Relaxed point defects in BiS2 (C2/m)

Each is one defect in a periodic cell, named by the atoms that it adds and removes. Nearby atoms may have rearranged, and its site needn't be the most stable one. Unless it was free, the lattice is the bulk crystal's, which may come from another functional.

Ti in place of one Bi atom (Bi15S32Ti, charge +1), relaxed in HSE06:
48
Lattice="-7.9176 -6.0319 -0.0345 0.9418 -6.0319 9.0553 -6.9757 4.0213 9.0208" pbc="T T T"
S -7.236 -4.263 3.227
S -7.255 -7.71 3.266
Ti -8.668 -5.983 4.075
S -4.387 -1.908 4.13
S -4.449 -6.024 4.151
S -2.414 -1.878 4.633
S -10.395 -4.242 4.727
Bi -5.905 -8.094 5.514
Bi -5.85 -3.933 5.458
Bi -5.979 0.036 5.525
S 0.06 -4.04 5.824
S -7.88 -2.033 5.875
S -7.84 -5.931 6.09
S -11.298 -2.023 7.546
S -3.407 -8.031 7.567
S -3.393 -4.005 7.563
S -3.358 0.024 7.572
Bi -9.453 -8.064 8.113
Bi -1.518 -6.029 8.112
Bi -9.476 -3.99 8.15
Bi -9.467 0.01 8.085
S -6.079 -10.031 8.523
S -6.07 -2.08 8.526
S -6.094 1.988 8.508
S -6.06 -6.069 8.642
S -7.912 -10.058 9.449
S -7.921 2.021 9.444
S -7.901 -6.046 9.55
S -7.886 -1.954 9.484
Bi -4.471 -7.986 9.925
Bi -4.484 -4.05 9.939
Bi -12.443 -2.001 9.858
Bi -4.523 -0.036 9.857
S -10.603 -8.042 10.423
S -2.627 -6.038 10.439
S -10.586 -0.037 10.419
S -10.639 -4.04 10.455
S -6.034 -2.034 12.134
S -6.091 -6.099 12.204
Bi -7.976 -4.023 12.464
Bi -8.013 -0.002 12.473
Bi -8.02 -8.059 12.597
S -11.45 -5.999 13.206
S -3.476 -4.144 13.182
S -9.516 -5.973 13.841
S -9.491 -1.964 13.79
Bi -5.042 -2.065 14.518
S -6.973 -4.022 14.867

Ti in place of one Bi atom (Bi15S32Ti, atomic moments summing to 0.9 μB), loosely relaxed in HSE06:
48
Lattice="-7.9176 -6.0319 -0.0345 0.9418 -6.0319 9.0553 -6.9757 4.0213 9.0208" pbc="T T T"
S -7.212 -7.784 3.184
S -7.209 -4.238 3.187
Ti -8.847 -6.024 4.025
S -4.455 -6.019 4.131
S -4.438 -1.936 4.139
S -2.462 -1.921 4.635
S -10.389 -4.112 4.701
Bi -5.976 -8.052 5.443
Bi -5.961 -3.994 5.441
Bi -5.981 0.014 5.524
S 0.037 -4.032 5.839
S -7.903 -2.019 5.841
S -7.877 -5.989 6.093
S -3.388 -8.015 7.603
S -3.369 -4.011 7.593
S -11.302 -2.03 7.557
S -3.352 0.017 7.575
Bi -9.437 -8.062 8.111
Bi -1.536 -6.031 8.128
Bi -9.468 -4.007 8.127
Bi -9.479 0.002 8.07
S -6.058 -2.082 8.534
S -6.083 2 8.523
S -6.061 -10.039 8.556
S -6.04 -6.055 8.666
S -7.915 1.994 9.45
S -7.9 -10.036 9.473
S -7.883 -1.966 9.475
S -7.887 -6.035 9.561
Bi -12.437 -2.007 9.895
Bi -4.502 -0.027 9.878
Bi -4.451 -7.998 9.966
Bi -4.462 -4.054 9.964
S -10.585 -8.027 10.432
S -10.621 -4.048 10.448
S -10.572 -0.039 10.418
S -2.602 -6.045 10.484
S -6.038 -2.028 12.135
S -6.054 -6.039 12.204
Bi -7.981 -8.079 12.514
Bi -7.99 -4.024 12.505
Bi -7.979 0.026 12.469
S -11.447 -6.016 13.177
S -3.491 -4.107 13.213
S -9.517 -6 13.826
S -9.506 -1.971 13.806
Bi -5.024 -2.042 14.508
S -6.97 -4.012 14.892

Ti in place of one Bi atom (Bi15S32Ti, charge -1), loosely relaxed in HSE06:
48
Lattice="-7.9176 -6.0319 -0.0345 0.9418 -6.0319 9.0553 -6.9757 4.0213 9.0208" pbc="T T T"
S -7.018 -7.743 3.22
S -7.321 -4.377 3.164
S -4.866 -2.048 3.944
Ti -8.643 -6.211 4.185
S -4.405 -5.984 4.182
S -10.359 -4.247 4.679
S -2.104 -1.816 4.77
Bi -5.954 -3.898 5.338
Bi -5.985 -0.157 5.364
Bi -5.819 -8.062 5.536
S -8.022 -2.036 5.844
S 0.159 -4.065 5.867
S -7.78 -6.007 6.194
S -3.379 0.038 7.548
S -3.411 -8.021 7.608
S -3.404 -3.998 7.58
S -11.3 -2 7.569
Bi -9.462 -8.039 7.999
Bi -1.574 -6.025 8.095
Bi -9.46 -3.99 8.133
Bi -9.498 0.031 8.066
S -6.076 -2.083 8.523
S -6.09 2.041 8.546
S -6.083 -10.056 8.555
S -6.051 -6.037 8.698
S -7.94 -9.995 9.425
S -7.92 -6.024 9.541
S -7.898 -1.97 9.471
S -7.923 2.04 9.475
Bi -12.463 -1.995 9.895
Bi -4.501 -0.03 9.856
Bi -4.485 -4.04 9.967
Bi -4.472 -7.994 10.068
S -10.575 -8.014 10.367
S -10.639 -4.047 10.435
S -10.578 -0.001 10.428
S -2.647 -6.052 10.46
S -6.014 -2.051 12.121
S -6.223 -5.955 12.152
Bi -8.059 -8.158 12.515
Bi -7.997 -3.938 12.535
Bi -7.937 0.194 12.559
S -11.443 -6.005 13.198
S -3.451 -4.205 13.164
S -9.505 -6.049 13.799
S -9.469 -1.82 13.865
Bi -5.027 -2.128 14.5
S -6.995 -3.972 14.914

Ti in place of one Bi atom (Bi15S32Ti, charge -2, atomic moments summing to 0.9 μB), loosely relaxed in HSE06:
48
Lattice="-7.9176 -6.0319 -0.0345 0.9418 -6.0319 9.0553 -6.9757 4.0213 9.0208" pbc="T T T"
S -7.315 -4.347 3.142
S -4.905 -2.07 3.904
Ti -8.792 -6.156 4.036
S -4.42 -5.979 4.175
S -10.372 -4.231 4.711
S -2.16 -1.866 4.918
Bi -5.967 -0.178 5.329
Bi -5.993 -3.936 5.351
Bi -5.889 -7.99 5.535
S 0.167 -4.085 5.894
S -8.024 -2.033 5.85
S -7.755 -6.032 6.124
S -3.384 -8.008 7.62
S -3.386 -4.017 7.608
S -11.287 -2.006 7.566
S -3.375 0.02 7.57
Bi -9.451 -8.044 7.906
Bi -1.55 -6.039 8.104
Bi -9.409 -4.03 8.113
Bi -9.503 0.031 8.056
S -6.054 -2.096 8.542
S -6.068 2.028 8.55
S -6.071 -10.059 8.569
S -6.02 -5.997 8.695
S -7.93 -9.983 9.432
S -7.895 -6.007 9.522
S -7.892 -1.997 9.462
S -7.901 2.026 9.48
Bi -12.464 -2.001 9.887
Bi -4.459 -0.036 9.92
Bi -4.453 -4.017 10.011
Bi -4.465 -8.001 10.091
S -10.536 -8.007 10.355
S -10.615 -4.045 10.425
S -10.573 0.005 10.43
S -2.61 -6.068 10.482
S -6.24 -5.947 12.146
S -6.021 -2.062 12.117
S -14.002 -3.758 12.22
Bi -8.069 -8.144 12.523
Bi -8.011 -3.916 12.554
Bi -7.981 0.278 12.636
S -11.461 -6.024 13.151
S -3.466 -4.191 13.163
S -9.53 -6.056 13.779
S -9.492 -1.835 13.886
Bi -5.002 -2.099 14.477
S -6.987 -3.973 14.918
